Relaxed crystal structures

YAcS2 (R-3m), relaxed in r2SCAN:
{"group": "R-3m", "cell": {"a": 4.023, "c": 21.035}, "sites": [["Ac", "3a", 0, 0, 0], ["Y", "3b", 0, 0, 0.5], ["S", "6c", 0, 0, 0.2389]]}

YAcSe2 (R-3m), relaxed in r2SCAN:
{"group": "R-3m", "cell": {"a": 4.167, "c": 21.978}, "sites": [["Ac", "3a", 0, 0, 0], ["Y", "3b", 0, 0, 0.5], ["Se", "6c", 0, 0, 0.2394]]}

YAcS2 (R-3m), relaxed in r2SCAN:
{"group": "R-3m", "cell": {"a": 4.063, "c": 41.273}, "sites": [["S", "3a", 0, 0, 0], ["S", "3b", 0, 0, 0.5], ["Ac", "6c", 0, 0, 0.1205], ["S", "6c", 0, 0, 0.2598], ["Y", "6c", 0, 0, 0.3715]]}

Y2RhSi3 (P6/mmm), relaxed in r2SCAN:
{"group": "P6/mmm", "cell": {"a": 8.128, "c": 4.022}, "sites": [["Y", "1a", 0, 0, 0], ["Y", "3f", 0.5, 0, 0], ["Rh", "2d", "1/3", "2/3", 0.5], ["Si", "6m", 0.1671, 0.3342, 0.5]]}
